Relaxed point defects in BeSiP2 (I-42d)

Each is one defect in a periodic cell, named by the atoms that it adds and removes. Nearby atoms may have rearranged, and its site needn't be the most stable one. Unless it was free, the lattice is the bulk crystal's, which may come from another functional.

One P vacancy (Be12P23Si12, charge -3), loosely relaxed in r2SCAN:
47
Lattice="2.5585 -7.6756 -5.1001 2.5585 7.6756 -5.1001 7.6756 -2.5585 5.1001" pbc="T T T"
Be 5.141 -2.521 -7.676
Si 7.284 0.374 -7.562
Be 5.479 2.197 -7.605
P 3.856 -3.727 -6.454
P 3.908 1.306 -6.362
P 6.416 -1.344 -6.334
Si 4.879 -5.274 -5.083
Be 2.577 -2.609 -5.121
Be 7.644 -2.59 -5.072
Si 5.135 -0.063 -5.062
Be 2.603 2.561 -5.128
P 6.387 -3.897 -3.871
P 11.603 -3.806 -3.875
P 3.758 -1.309 -3.799
P 8.928 -1.299 -3.814
P 6.48 1.275 -3.813
P 3.812 3.859 -3.842
Be 7.634 -5.118 -2.561
Si 5.134 -2.603 -2.552
Be 2.574 0.019 -2.573
Si 10.272 -2.576 -2.534
Be 7.685 -0.012 -2.549
Si 5.133 2.561 -2.545
P 8.944 -8.983 -1.343
P 8.952 -3.905 -1.27
P 1.304 -1.211 -1.296
P 6.366 -1.204 -1.266
P 8.998 1.221 -1.297
P 3.821 1.262 -1.298
P 6.404 3.937 -1.283
P 6.417 -6.324 -1.204
P 3.888 -3.931 -1.224
Be 10.081 4.991 -0.234
Si 7.707 2.579 -0.053
Si 7.737 -7.676 -0.002
Si 7.638 -2.558 -0.007
Si 2.6 -2.506 -0.004
Be 5.049 0.026 -0.018
Be 5.179 -5.102 0.061
P 9.016 -1.263 1.239
P 6.309 1.306 1.228
P 9.214 -6.589 1.311
P 6.335 -3.798 1.347
P 3.718 -1.077 1.325
Si 7.765 -5.156 2.501
Be 5.045 -2.449 2.508
Si 7.667 0.056 2.502

One P vacancy (Be12P23Si12, charge +1), relaxed in r2SCAN:
47
Lattice="2.5585 -7.6756 -5.1001 2.5585 7.6756 -5.1001 7.6756 -2.5585 5.1001" pbc="T T T"
Be 5.147 -2.604 -7.596
Be 4.893 2.779 -7.466
P 6.416 -1.238 -6.482
P 3.825 1.337 -6.377
P 3.879 -3.879 -6.272
Be 7.679 -2.527 -5.168
Be 2.602 -2.567 -5.117
Si 5.141 0.009 -5.121
Si 10.199 0.001 -5.13
Si 5.116 5.119 -5.079
Si 5.136 -5.287 -4.944
P 11.571 -3.883 -3.779
P 6.463 -3.841 -3.84
P 3.803 -1.28 -3.843
P 8.884 -1.278 -3.844
P 6.456 1.287 -3.823
P 3.78 3.828 -3.809
Si 5.128 -7.516 -2.713
Be 7.718 -5.091 -2.56
Si 10.226 -2.552 -2.563
Si 5.142 -2.55 -2.566
Be 2.589 0.001 -2.568
Be 7.678 0.002 -2.57
Be 7.663 5.117 -2.554
Si 5.112 2.548 -2.527
P 8.942 -9.002 -1.28
P 6.399 -6.282 -1.313
P 3.848 -3.886 -1.278
P 8.991 -3.908 -1.279
P 1.302 -1.221 -1.291
P 6.436 -1.227 -1.288
P 8.955 1.214 -1.283
P 6.401 3.901 -1.276
P 3.857 1.172 -1.247
Be 10.019 4.891 -0.189
Be 5.112 -5.117 -0.005
Si 7.702 -2.568 -0.01
Be 5.169 -0.026 -0.022
Be 10.226 0.014 0.007
Si 7.666 2.538 -0.005
P 9.003 -6.376 1.223
P 3.907 -1.249 1.248
P 6.327 -3.822 1.261
P 9.033 -1.285 1.276
P 6.355 1.262 1.292
Si 7.657 -5.108 2.541
Si 7.715 -0.009 2.566

One P vacancy (Be12P23Si12, charge -1), loosely relaxed in r2SCAN:
47
Lattice="2.5585 -7.6756 -5.1001 2.5585 7.6756 -5.1001 7.6756 -2.5585 5.1001" pbc="T T T"
Be 5.156 -2.523 -7.659
Si 7.462 0.141 -7.67
Be 5.037 2.637 -7.499
P 3.86 -3.726 -6.457
P 6.44 -1.393 -6.325
P 3.866 1.302 -6.346
Si 4.825 -5.315 -5.115
Be 7.631 -2.651 -5.058
Si 5.159 -0.064 -5.086
Si 10.22 -0.015 -5.101
Be 2.59 2.568 -5.088
P 6.334 -3.975 -3.876
P 11.654 -3.763 -3.85
P 3.776 -1.309 -3.833
P 8.893 -1.317 -3.811
P 6.476 1.272 -3.825
P 3.814 3.849 -3.821
Be 7.627 -5.142 -2.576
Si 5.134 -2.606 -2.583
Si 10.254 -2.568 -2.551
Be 2.603 0.012 -2.585
Be 7.684 -0.009 -2.554
Si 5.132 2.544 -2.532
P 8.983 -8.967 -1.296
P 6.398 -6.37 -1.272
P 8.944 -3.914 -1.302
P 1.344 -1.198 -1.276
P 6.383 -1.226 -1.288
P 3.816 1.241 -1.292
P 8.99 1.217 -1.283
P 6.42 3.914 -1.275
P 3.873 -3.906 -1.245
Be 10.252 -5.134 -0.057
Be 5.166 -5.144 0.009
Si 7.681 -2.554 -0.023
Si 2.608 -2.528 0.039
Be 5.081 0.016 -0.035
Si 7.724 2.591 -0.02
P 6.343 1.309 1.225
P 9.063 -6.432 1.263
P 6.359 -3.831 1.284
P 9.019 -1.269 1.259
P 3.858 -1.194 1.325
Be 5.115 -2.52 2.545
Si 7.685 0.065 2.51
Si 7.72 -5.109 2.556
Be 7.701 -2.513 4.99

One P vacancy (Be12P23Si12, charge -2, atomic moments summing to 0.3 μB), loosely relaxed in r2SCAN:
47
Lattice="2.5585 -7.6756 -5.1001 2.5585 7.6756 -5.1001 7.6756 -2.5585 5.1001" pbc="T T T"
Be 5.147 -2.524 -7.667
Si 7.31 0.329 -7.589
Be 5.438 2.244 -7.61
P 3.862 -3.727 -6.445
P 3.906 1.31 -6.366
P 6.418 -1.351 -6.329
Si 4.89 -5.256 -5.069
Be 7.654 -2.598 -5.075
Si 5.127 -0.066 -5.061
Be 2.601 2.563 -5.121
P 6.392 -3.894 -3.869
P 11.608 -3.802 -3.858
P 3.76 -1.312 -3.796
P 8.918 -1.299 -3.815
P 6.473 1.273 -3.816
P 3.806 3.855 -3.837
Be 7.634 -5.119 -2.567
Si 5.14 -2.6 -2.552
Be 2.579 0.021 -2.57
Si 10.266 -2.566 -2.539
Be 7.683 -0.01 -2.549
Si 5.125 2.56 -2.542
P 8.951 -8.983 -1.334
P 8.949 -3.904 -1.283
P 1.311 -1.213 -1.294
P 6.375 -1.21 -1.265
P 8.991 1.218 -1.292
P 3.812 1.264 -1.291
P 6.412 3.926 -1.284
P 6.404 -6.333 -1.234
P 3.883 -3.925 -1.237
Be 10.099 5.007 -0.211
Si 7.707 -7.678 -0.008
Be 10.247 -5.153 -0.028
Be 5.173 -5.111 0.045
Si 7.667 -2.553 -0.012
Si 2.591 -2.517 0.008
Be 5.051 0.027 -0.019
Si 7.702 2.577 -0.033
P 9.021 -1.26 1.249
P 6.321 1.299 1.233
P 9.157 -6.54 1.29
P 6.358 -3.818 1.314
P 3.732 -1.094 1.319
Si 7.758 -5.154 2.522
Be 5.06 -2.471 2.515
Si 7.681 0.06 2.514

One Be vacancy (Be11P24Si12, charge -2), relaxed in r2SCAN:
47
Lattice="2.5585 -7.6756 -5.1001 2.5585 7.6756 -5.1001 7.6756 -2.5585 5.1001" pbc="T T T"
Be 5.09 -2.546 -7.678
P 3.842 -3.783 -6.376
P 6.403 -1.334 -6.394
P 3.834 1.33 -6.376
Si 5.088 -5.143 -5.063
Be 7.682 -2.54 -5.108
Si 5.121 -0.011 -5.11
P 3.763 -6.447 -3.863
P 11.587 -3.802 -3.856
P 6.464 -3.826 -3.839
P 3.779 -1.282 -3.819
P 8.912 -1.275 -3.829
P 6.452 1.281 -3.822
P 3.787 3.837 -3.829
Si 5.112 -7.634 -2.579
Be 2.59 -5.152 -2.58
Be 7.668 -5.119 -2.556
Si 10.25 -2.601 -2.574
Be 7.689 0.001 -2.556
Si 5.123 -2.572 -2.547
Be 2.53 -0.025 -2.537
Si 5.115 2.563 -2.536
P 8.98 -9.044 -1.252
P 6.4 -6.334 -1.262
P 3.853 -3.923 -1.271
P 8.947 -3.901 -1.269
P 6.4 -1.217 -1.272
P 3.824 1.219 -1.274
P 8.953 1.228 -1.267
P 6.407 3.909 -1.272
P 1.26 -1.211 -1.245
Si 7.708 -7.7 -0.049
Be 5.135 -5.119 0.006
Be 10.233 -5.132 0
Si 7.67 -2.57 0.009
Si 2.547 -2.547 -0.049
Be 5.104 -0.002 -0.001
Be 10.227 -0.006 0.002
Si 7.689 2.583 0.04
P 9.017 -6.417 1.271
P 6.349 -3.851 1.3
P 3.891 -1.287 1.268
P 8.995 -1.274 1.285
P 6.329 1.275 1.266
Si 7.732 -5.116 2.58
Be 5.132 -2.532 2.554
Si 7.625 -0.016 2.584

One Be vacancy (Be11P24Si12, charge -1, atomic moments summing to 0.5 μB), relaxed in r2SCAN:
47
Lattice="2.5585 -7.6756 -5.1001 2.5585 7.6756 -5.1001 7.6756 -2.5585 5.1001" pbc="T T T"
Be 5.089 -2.535 -7.673
P 3.847 -3.773 -6.371
P 6.398 -1.337 -6.386
P 3.838 1.332 -6.382
Si 5.102 -5.133 -5.061
Be 7.682 -2.545 -5.103
Si 5.114 -0.006 -5.108
Si 10.262 -0.033 -5.095
Be 7.683 2.549 -5.091
Si 5.095 5.13 -5.106
P 3.767 -6.442 -3.877
P 11.592 -3.783 -3.88
P 6.469 -3.825 -3.831
P 3.778 -1.288 -3.822
P 8.905 -1.29 -3.812
P 6.451 1.278 -3.823
P 3.773 3.835 -3.821
Si 5.1 -7.638 -2.565
Be 2.587 -5.151 -2.571
Si 10.255 -2.608 -2.562
Be 7.68 -0.001 -2.55
Be 7.679 5.101 -2.551
Be 7.675 -5.121 -2.549
Si 5.123 -2.566 -2.546
Be 2.547 -0.002 -2.548
Si 5.115 2.56 -2.536
P 8.954 -9.032 -1.306
P 6.416 -6.345 -1.267
P 3.841 -3.915 -1.279
P 8.948 -3.905 -1.266
P 1.276 -1.205 -1.288
P 6.399 -1.218 -1.269
P 3.829 1.22 -1.271
P 8.947 1.222 -1.268
P 6.398 3.9 -1.266
Be 10.23 -5.127 0.003
Si 7.674 -2.567 0.004
Be 5.107 -0.004 0.002
Be 10.233 -0.001 -0.008
Si 7.693 2.578 0.043
P 9.03 -6.409 1.282
P 6.343 -3.857 1.28
P 3.894 -1.275 1.278
P 9.013 -1.274 1.268
P 6.324 1.271 1.27
Si 7.701 -5.122 2.571
Si 7.668 -0.003 2.565

One Si vacancy (Be12P24Si11, charge -4), loosely relaxed in r2SCAN:
47
Lattice="2.5585 -7.6756 -5.1001 2.5585 7.6756 -5.1001 7.6756 -2.5585 5.1001" pbc="T T T"
Be 5.115 -0.009 -10.185
Be 5.201 -2.52 -7.642
Si 7.639 -0.111 -7.602
Be 5.05 2.505 -7.619
P 3.86 -3.766 -6.372
P 6.348 -1.278 -6.344
P 3.857 1.292 -6.324
Be 7.617 -2.506 -5.162
Be 2.605 2.538 -5.154
Si 5.13 -5.134 -5.098
Be 2.588 -2.515 -5.056
Si 10.193 0.004 -5.095
Si 5.134 5.079 -5.104
Be 7.629 2.494 -5.034
P 3.834 -1.242 -3.872
P 6.389 1.21 -3.87
P 3.796 -6.423 -3.81
P 6.432 -3.817 -3.824
P 11.556 -3.811 -3.795
P 8.849 -1.278 -3.847
P 3.797 3.816 -3.822
Be 7.661 -5.1 -2.555
Si 5.009 -2.529 -2.592
Be 2.599 -0.072 -2.589
Be 7.642 0.064 -2.589
Si 5.223 2.514 -2.607
Si 10.257 -2.433 -2.504
Si 10.244 2.545 -2.544
P 8.953 -9.007 -1.273
P 6.384 -6.346 -1.294
P 3.843 -3.946 -1.263
P 8.969 -3.881 -1.291
P 1.283 -1.222 -1.261
P 6.394 -1.232 -1.301
P 3.852 1.228 -1.301
P 8.961 1.22 -1.251
P 6.375 3.93 -1.248
Si 7.673 -2.563 -0.019
Be 5.132 -0.002 -0.036
Si 7.688 2.601 -0.01
P 3.928 -1.273 1.238
P 9.017 -6.395 1.252
P 6.346 -3.854 1.276
P 9.023 -1.284 1.267
P 6.351 1.288 1.27
Be 5.114 -2.563 2.54
Si 7.698 0.002 2.552

One Si vacancy (Be12P24Si11, charge -3, atomic moments summing to 0.5 μB), loosely relaxed in r2SCAN:
47
Lattice="2.5585 -7.6756 -5.1001 2.5585 7.6756 -5.1001 7.6756 -2.5585 5.1001" pbc="T T T"
Be 5.154 -2.539 -7.664
Be 5.091 2.538 -7.65
Si 7.64 -0.056 -7.627
P 3.848 -3.762 -6.373
P 6.328 -1.297 -6.392
P 3.896 1.307 -6.388
Si 5.139 -5.123 -5.118
Be 7.598 -2.494 -5.111
Si 10.199 0.004 -5.094
Be 2.63 2.513 -5.113
Si 5.126 5.084 -5.109
Be 2.558 7.671 -5.098
Be 2.593 -2.516 -5.049
Be 7.626 2.504 -5.027
P 3.85 -1.244 -3.877
P 6.384 1.223 -3.863
P 3.794 -6.4 -3.837
P 6.431 -3.823 -3.814
P 11.558 -3.825 -3.824
P 8.857 -1.27 -3.825
P 3.806 3.819 -3.81
Be 7.663 -5.108 -2.553
Si 5.012 -2.529 -2.586
Be 2.614 -0.068 -2.586
Be 7.626 0.052 -2.573
Si 5.219 2.52 -2.591
Be 7.667 5.115 -2.554
Si 10.255 -2.49 -2.523
Si 10.241 2.551 -2.541
P 8.948 -9.008 -1.275
P 6.38 -6.339 -1.28
P 3.85 -3.939 -1.257
P 8.963 -3.892 -1.28
P 1.287 -1.218 -1.267
P 6.389 -1.241 -1.288
P 3.862 1.224 -1.296
P 8.971 1.198 -1.259
P 6.365 3.944 -1.242
Si 7.677 -2.56 -0.007
Be 5.126 -0.006 -0.021
Si 7.676 2.58 -0.014
P 9.009 -6.386 1.254
P 6.341 -3.849 1.278
P 3.908 -1.278 1.254
P 9.033 -1.29 1.275
P 6.349 1.277 1.277
Si 7.701 -0.004 2.556

One interstitial P atom (Be12P25Si12, charge +1), loosely relaxed in r2SCAN:
49
Lattice="2.5585 -7.6756 -5.1001 2.5585 7.6756 -5.1001 7.6756 -2.5585 5.1001" pbc="T T T"
Be 4.972 -1.688 -7.658
P 3.846 1.323 -6.451
P 3.764 -3.981 -6.311
P 6.444 -1.252 -6.308
Si 5.184 -5.201 -5.065
Be 7.665 -2.585 -5.101
Si 5.104 0.044 -5.074
Si 10.204 -0.008 -5.128
Be 7.667 2.546 -5.117
Si 5.111 5.1 -5.112
P 11.369 -3.5 -3.967
P 3.96 3.476 -3.969
P 3.78 -6.406 -3.828
P 6.464 -3.845 -3.831
P 3.779 -1.289 -3.838
P 8.778 -1.198 -3.841
P 6.484 1.273 -3.811
P 2.074 4.139 -3.187
Be 2.555 -5.109 -2.593
Be 7.687 -5.125 -2.581
Si 5.114 -2.573 -2.556
Si 10.098 -2.439 -2.572
Be 2.534 -0.059 -2.556
Si 10.229 2.521 -2.578
Be 7.626 5.046 -2.562
Si 5.142 -7.647 -2.547
Be 7.635 0.011 -2.533
Si 5.186 2.446 -2.457
P 8.874 -9.069 -1.317
P 6.415 -6.304 -1.296
P 3.825 -3.919 -1.292
P 8.954 -3.908 -1.318
P 1.245 -1.254 -1.264
P 6.388 -1.244 -1.268
P 3.834 1.124 -1.269
P 8.973 1.189 -1.28
P 6.39 3.86 -1.244
Be 10.201 -0.159 -0.098
Be 10.251 -5.077 -0.045
Si 7.642 -2.629 -0.017
Be 5.113 -0.059 0.018
Si 7.714 2.526 0.031
P 9.028 -6.405 1.218
P 6.307 -3.88 1.274
P 8.986 -1.376 1.252
P 3.869 -1.319 1.298
P 6.331 1.261 1.271
Si 7.604 -0.107 2.505
Be 7.69 -2.477 5.012

One interstitial P atom (Be12P25Si12, charge +3), loosely relaxed in r2SCAN:
49
Lattice="2.5585 -7.6756 -5.1001 2.5585 7.6756 -5.1001 7.6756 -2.5585 5.1001" pbc="T T T"
Be 5.148 -2.426 -7.545
P 3.91 1.298 -6.422
P 3.788 -3.821 -6.336
P 6.444 -1.309 -6.333
Be 2.637 2.423 -5.23
Si 5.137 -5.141 -5.068
Be 7.67 -2.561 -5.068
Si 5.137 -0.006 -5.064
Si 10.199 0.009 -5.087
P 11.543 -3.799 -3.859
P 3.768 -6.399 -3.822
P 6.45 -3.827 -3.823
P 3.775 -1.274 -3.828
P 8.885 -1.282 -3.806
P 6.49 1.295 -3.812
P 3.89 3.812 -3.849
Si 5.13 -7.655 -2.556
Be 2.576 -5.095 -2.585
Si 5.106 -2.559 -2.553
Be 2.596 0.004 -2.558
Be 7.652 5.104 -2.579
Be 7.643 -5.105 -2.55
Si 10.198 -2.555 -2.522
Be 7.661 -0.045 -2.539
Si 5.145 2.478 -2.478
P 6.39 -6.322 -1.271
P 3.831 -3.907 -1.286
P 8.932 -3.905 -1.276
P 1.269 -1.17 -1.309
P 6.368 -1.203 -1.278
P 3.821 1.192 -1.255
P 8.958 1.255 -1.3
P 6.351 3.945 -1.297
P 8.868 -9.074 -1.229
Si 7.628 -2.566 -0.053
Si 2.593 -2.479 -0.097
Be 5.117 -5.1 -0.01
Be 10.205 -5.056 0.008
Be 0.018 0.018 -0.013
Be 5.103 -0.018 0.005
Si 7.594 2.599 -0.033
P 9.031 -6.406 1.25
P 6.33 -3.829 1.278
P 3.886 -1.283 1.278
P 8.963 -1.306 1.32
P 9.351 1.227 1.275
P 6.288 1.288 1.28
Si 7.724 -5.089 2.5
Si 7.541 -0.051 2.62

One interstitial P atom (Be12P25Si12, charge -1), loosely relaxed in r2SCAN:
49
Lattice="2.5585 -7.6756 -5.1001 2.5585 7.6756 -5.1001 7.6756 -2.5585 5.1001" pbc="T T T"
Be 5.094 -2.558 -7.682
P 3.942 1.347 -6.524
P 6.397 -1.344 -6.401
P 3.83 -3.672 -6.312
Be 2.69 2.508 -5.206
Si 5.111 -5.098 -5.127
Be 7.689 -2.549 -5.132
Be 12.776 -2.544 -5.098
Si 5.133 0.023 -5.138
Si 5.101 5.117 -5.101
Si 10.166 0.029 -5.042
P 3.796 -6.385 -3.858
P 11.56 -3.85 -3.857
P 6.424 -3.792 -3.864
P 8.664 -6.223 -3.783
P 3.801 -1.267 -3.827
P 8.845 -1.266 -3.798
P 6.467 1.318 -3.845
P 3.769 3.815 -3.833
Si 5.118 -7.655 -2.551
Be 2.606 -5.074 -2.643
Si 10.225 -2.573 -2.585
Si 5.128 -2.528 -2.595
Be 7.644 0.021 -2.551
Si 5.134 2.574 -2.554
Be 7.534 -4.993 -2.548
Be 2.717 -0.098 -2.389
Si 9.936 -7.374 -2.293
P 8.906 -3.911 -1.358
P 6.363 -6.297 -1.255
P 3.834 -3.867 -1.306
P 1.268 -1.2 -1.255
P 6.39 -1.22 -1.294
P 8.983 1.213 -1.299
P 6.433 3.91 -1.29
P 8.88 -8.975 -1.188
P 3.888 1.249 -1.239
Be 5.121 -5.035 0.006
Be 10.202 -5.038 -0.01
Si 7.789 -2.478 0.002
Be 5.134 0.001 0.018
Si 7.647 2.496 0.02
P 8.098 -0.318 0.948
P 9.647 -1.77 1.031
P 9.005 -6.346 1.253
P 6.391 -3.73 1.264
P 3.892 -1.264 1.27
Si 7.665 -5.072 2.517
Be 5.128 -2.516 2.539

One interstitial P atom (Be12P25Si12, charge -3), loosely relaxed in r2SCAN:
49
Lattice="2.5585 -7.6756 -5.1001 2.5585 7.6756 -5.1001 7.6756 -2.5585 5.1001" pbc="T T T"
Be 5.112 -2.576 -7.695
Si 7.661 -0.007 -7.643
P 3.868 -3.787 -6.423
P 6.377 -1.352 -6.381
P 3.798 1.358 -6.399
Si 5.106 -5.12 -5.111
Be 7.679 -2.59 -5.127
Si 5.086 0.01 -5.115
Be 7.613 2.595 -5.063
Si 5.094 5.064 -5.097
P 11.548 -3.87 -3.868
P 8.903 -1.293 -3.866
P 3.761 -6.419 -3.839
P 6.419 -3.805 -3.807
P 3.808 -1.32 -3.836
P 6.426 1.289 -3.827
P 3.787 3.785 -3.799
P 8.551 -6.165 -3.518
Be 2.541 -5.1 -2.593
Si 10.225 -2.579 -2.584
Be 7.744 0.057 -2.623
Be 7.685 5.074 -2.562
Si 5.152 -2.513 -2.536
Si 5.109 2.525 -2.504
Be 7.439 -4.943 -2.355
Be 2.789 -0.184 -2.395
P 9.106 1.401 -1.61
P 8.96 -9.01 -1.33
P 3.836 -3.892 -1.296
P 8.932 -3.854 -1.267
P 1.335 -1.226 -1.278
P 6.413 3.851 -1.265
P 6.291 -6.321 -1.19
P 6.48 -1.1 -1.22
P 3.893 1.188 -1.184
Be 10.288 -5.103 -0.111
Si 7.686 -7.673 -0.047
Be 10.215 0.003 0.02
Si 7.784 -2.463 0.057
Si 7.573 2.422 0.096
Be 5.148 0.08 0.154
P 8.21 0.344 0.417
P 9.111 -6.371 1.134
P 6.377 -3.778 1.191
P 3.887 -1.304 1.288
P 9.188 -1.602 1.573
Si 7.812 -5.017 2.351
Si 7.612 0.087 2.475
Be 7.655 -2.582 5.046

One interstitial P atom (Be12P25Si12, charge +2, atomic moments summing to 0.5 μB), loosely relaxed in r2SCAN:
49
Lattice="2.5585 -7.6756 -5.1001 2.5585 7.6756 -5.1001 7.6756 -2.5585 5.1001" pbc="T T T"
Be 4.817 -1.97 -7.364
P 3.802 -3.884 -6.363
P 3.869 1.32 -6.434
P 6.434 -1.275 -6.306
Si 5.181 -5.168 -5.078
Be 7.675 -2.572 -5.089
Si 5.12 0.043 -5.057
P 3.994 3.556 -3.992
P 11.443 -3.652 -3.878
P 3.774 -6.39 -3.838
P 6.466 -3.835 -3.833
P 3.779 -1.273 -3.831
P 8.829 -1.222 -3.837
P 6.499 1.285 -3.808
P 1.985 3.987 -3.431
Si 5.123 -7.656 -2.567
Be 2.56 -5.097 -2.593
Be 7.668 -5.131 -2.58
Si 5.118 -2.563 -2.563
Be 2.545 -0.035 -2.556
Be 7.646 5.07 -2.569
Si 10.132 -2.47 -2.55
Be 7.655 -0.006 -2.538
Si 5.19 2.459 -2.46
P 8.885 -9.068 -1.273
P 6.395 -6.318 -1.294
P 3.836 -3.91 -1.301
P 8.929 -3.901 -1.316
P 1.248 -1.223 -1.28
P 6.385 -1.228 -1.279
P 3.831 1.154 -1.275
P 8.98 1.203 -1.301
P 6.389 3.894 -1.256
Si 2.583 -2.525 -0.061
Be 10.209 -0.153 -0.105
Si 7.651 -7.669 -0.02
Be 5.112 -5.118 -0.021
Be 10.217 -5.026 -0.024
Si 7.625 -2.611 -0.03
Be 5.11 -0.044 0.003
Si 7.678 2.534 -0.009
P 9.038 -6.395 1.218
P 6.31 -3.866 1.269
P 8.974 -1.37 1.261
P 3.881 -1.302 1.287
P 6.32 1.264 1.265
Si 7.687 -5.129 2.508
Si 7.584 -0.102 2.518
Be 7.688 -2.52 5.068

One interstitial Be atom (Be13P24Si12, charge +2), relaxed in r2SCAN:
49
Lattice="2.5585 -7.6756 -5.1001 2.5585 7.6756 -5.1001 7.6756 -2.5585 5.1001" pbc="T T T"
Be 5.141 -2.534 -7.637
P 3.886 -3.758 -6.354
P 6.402 -1.317 -6.36
P 3.84 1.377 -6.348
Be 2.582 -7.648 -5.083
Si 5.133 -5.125 -5.082
Be 2.58 -2.566 -5.095
Be 7.675 -2.51 -5.082
Si 5.13 0.023 -5.094
Si 10.233 0.013 -5.083
Be 7.687 2.547 -5.098
Be 2.587 2.608 -5.081
P 3.794 -6.389 -3.805
P 6.481 -3.824 -3.833
P 11.616 -3.787 -3.784
P 3.782 -1.266 -3.835
P 8.905 -1.258 -3.79
P 6.463 1.294 -3.802
P 3.79 3.868 -3.799
Si 5.08 -2.596 -2.597
Be 7.682 0.02 -2.558
Si 5.131 -7.666 -2.534
Be 2.574 -5.112 -2.541
Be 7.646 -5.09 -2.532
Si 10.253 -2.526 -2.523
Be 2.616 -0.017 -2.528
Si 5.134 2.582 -2.536
P 6.416 -6.324 -1.269
P 3.851 -3.9 -1.258
P 8.99 -3.924 -1.283
P 6.402 -1.277 -1.272
P 1.295 -1.189 -1.261
P 3.862 1.228 -1.271
P 8.976 1.306 -1.26
P 6.388 3.954 -1.261
P 8.944 -9.023 -1.241
Si 7.661 -2.663 -0.001
Si 2.578 -2.547 0.003
Be 5.109 -0.021 0.001
Be 7.703 0.011 -0.043
Si 7.713 2.693 0.011
P 9.046 -6.401 1.274
P 6.319 -3.862 1.307
P 3.912 -1.271 1.29
P 8.963 -1.263 1.267
P 6.415 1.277 1.261
Si 7.755 -5.082 2.513
Be 5.124 -2.541 2.557
Si 7.686 0.007 2.665

One interstitial Be atom (Be13P24Si12, charge +1, atomic moments summing to 0.4 μB), relaxed in r2SCAN:
49
Lattice="2.5585 -7.6756 -5.1001 2.5585 7.6756 -5.1001 7.6756 -2.5585 5.1001" pbc="T T T"
Be 5.14 -2.536 -7.65
P 3.888 -3.755 -6.361
P 6.404 -1.328 -6.356
P 3.848 1.376 -6.349
Be 2.577 -7.659 -5.085
Si 5.139 -5.125 -5.084
Be 2.585 -2.56 -5.1
Be 7.674 -2.52 -5.081
Si 5.129 0.016 -5.095
Si 10.235 0.01 -5.074
Be 2.587 2.594 -5.083
P 3.794 -6.39 -3.808
P 6.477 -3.828 -3.821
P 11.604 -3.798 -3.795
P 3.786 -1.27 -3.825
P 8.899 -1.258 -3.79
P 6.465 1.297 -3.809
P 3.794 3.858 -3.806
Be 2.573 -5.107 -2.551
Si 5.091 -2.584 -2.586
Be 7.69 0.031 -2.558
Si 5.129 -7.67 -2.533
Be 7.64 -5.091 -2.52
Si 10.253 -2.532 -2.523
Be 2.614 -0.028 -2.517
Si 5.132 2.581 -2.535
P 6.411 -6.33 -1.257
P 3.849 -3.897 -1.264
P 8.986 -3.922 -1.275
P 1.294 -1.193 -1.269
P 6.414 -1.237 -1.273
P 3.862 1.227 -1.261
P 6.392 3.958 -1.269
P 8.943 -9.021 -1.238
P 8.969 1.278 -1.249
Be 5.127 -5.12 0.006
Si 7.673 -2.636 -0.005
Si 2.57 -2.55 -0.001
Be 5.105 -0.004 0.004
Be 7.703 0.017 -0.007
Si 7.7 2.657 0.002
P 9.052 -6.392 1.265
P 6.335 -3.843 1.291
P 3.909 -1.27 1.283
P 8.987 -1.274 1.278
P 6.39 1.292 1.276
Si 7.744 -5.076 2.497
Be 5.126 -2.537 2.547
Si 7.682 0.01 2.65

One interstitial Si atom (Be12P24Si13, charge +4), loosely relaxed in r2SCAN:
49
Lattice="2.5585 -7.6756 -5.1001 2.5585 7.6756 -5.1001 7.6756 -2.5585 5.1001" pbc="T T T"
Be 5.144 -2.524 -7.633
Si 7.676 0.002 -7.635
P 3.91 -3.756 -6.351
P 6.39 -1.31 -6.358
P 3.834 1.388 -6.345
Be 2.585 -7.634 -5.075
Si 5.128 -5.141 -5.078
Be 2.589 -2.587 -5.109
Be 7.658 -2.484 -5.083
Si 5.127 0.029 -5.1
Si 10.229 0.013 -5.078
Be 7.687 2.53 -5.105
Be 2.646 2.638 -5.069
P 6.485 -3.826 -3.857
P 3.776 -1.271 -3.858
P 3.796 -6.392 -3.801
P 11.634 -3.756 -3.76
P 8.901 -1.252 -3.783
P 6.443 1.302 -3.799
P 3.794 3.894 -3.789
Si 5.029 -2.653 -2.669
Be 7.683 0.043 -2.612
Be 2.583 -5.123 -2.538
Si 10.25 -2.508 -2.52
Be 2.686 -0.08 -2.483
Si 5.135 2.603 -2.534
Be 7.539 -5.014 -2.446
P 6.406 -6.347 -1.267
P 3.857 -3.906 -1.25
P 9.012 -3.945 -1.293
P 6.374 -1.333 -1.255
P 1.287 -1.18 -1.257
P 3.864 1.24 -1.282
P 8.991 1.383 -1.263
P 6.372 3.991 -1.261
P 8.928 -9.037 -1.223
Si 7.74 -0.011 -0.102
Si 7.635 -2.759 -0.002
Si 2.587 -2.539 -0.002
Be 5.041 -0.04 0.002
Si 7.726 2.796 0.009
P 6.478 1.26 1.228
P 9.077 -6.425 1.257
P 6.297 -3.899 1.326
P 3.905 -1.28 1.305
P 8.925 -1.298 1.286
Si 7.832 -5.06 2.448
Be 5.127 -2.535 2.559
Si 7.686 0 2.745
